Relaxed crystal structures

LaNb3O6 (P63/mcm), relaxed in r2SCAN:
{"group": "P6_3/mcm", "cell": {"a": 5.066, "c": 12.271}, "sites": [["La", "2b", 0, 0, 0], ["Nb", "6g", 0.6637, 0, 0.25], ["O", "12k", 0.3306, 0, 0.1441]]}

La3NbO7 (Pnma), relaxed in r2SCAN:
{"group": "Pnma", "cell": {"a": 7.763, "b": 11.172, "c": 7.68}, "sites": [["La", "4c", 0.0076, 0.25, 0.2193], ["La", "8d", 0.2509, 0.476, 0.5488], ["Nb", "4c", 0.0061, 0.25, 0.748], ["O", "8d", 0.9601, 0.3811, 0.5891], ["O", "8d", 0.0332, 0.3709, 0.9472], ["O", "8d", 0.2533, 0.3813, 0.2745], ["O", "4c", 0.2461, 0.25, 0.6804]]}

La3Nb3O11 (Pnnn), relaxed in r2SCAN:
{"group": "Pnnn", "origin": 2, "cell": {"a": 9.563, "b": 9.654, "c": 9.673}, "sites": [["La", "8m", 0.3792, 0.387, 0.3842], ["La", "4f", 0, 0, 0], ["Nb", "4h", 0.6113, 0.25, 0.75], ["Nb", "4j", 0.75, 0.6143, 0.25], ["Nb", "4l", 0.25, 0.75, 0.5938], ["O", "8m", 0.1389, 0.1473, 0.1466], ["O", "4g", 0.6165, 0.25, 0.25], ["O", "4i", 0.25, 0.5907, 0.25], ["O", "4k", 0.25, 0.25, 0.5905], ["O", "8m", 0.5442, 0.5862, 0.2492], ["O", "8m", 0.2489, 0.5462, 0.5815], ["O", "8m", 0.5898, 0.2501, 0.5432]]}

La4Nb6O19 (I222), relaxed in r2SCAN:
{"group": "I222", "cell": {"a": 9.127, "b": 8.947, "c": 9.296}, "sites": [["La", "8k", 0.1615, 0.1491, 0.1584], ["Nb", "4f", 0.1429, 0, 0.5], ["Nb", "4h", 0.5, 0.1529, 0], ["Nb", "4j", 0, 0.5, 0.1619], ["O", "2a", 0, 0, 0], ["O", "4e", 0.3302, 0, 0], ["O", "4g", 0, 0.3531, 0], ["O", "4i", 0, 0, 0.3276], ["O", "8k", 0.2907, -0.0422, 0.3184], ["O", "8k", 0.3176, 0.2881, -0.0377], ["O", "8k", -0.0379, 0.3264, 0.2911]]}

LaNb3O6 (P63/mcm), relaxed in r2SCAN:
{"group": "P6_3/mcm", "cell": {"a": 5.065, "c": 24.543}, "sites": [["La", "2b", 0, 0, 0], ["La", "2a", 0, 0, 0.25], ["Nb", "12k", 0.6637, 0, 0.125], ["O", "12k", 0.3306, 0, 0.072], ["O", "12k", 0.3301, 0, 0.178]]}
